Relaxed structures: bilayer CrSiSe3

The layers stand free in vacuum.

One layer alone (2 Cr, 6 Se and 2 Si atoms), relaxed in r2SCAN+rVV10:
10
Lattice="6.2372 0 0 -3.1186 5.4016 0 0 0 25.92" pbc="T T F"
Se 2.003 0.133 14.611
Se 5.121 1.668 14.611
Se 2.232 3.601 14.611
Si 0 3.601 15.124
Cr 0 0 16.237
Cr 3.119 1.801 16.237
Si 0 3.601 17.35
Se 4.235 0.133 17.863
Se 1.116 1.668 17.863
Se 4.005 3.601 17.863
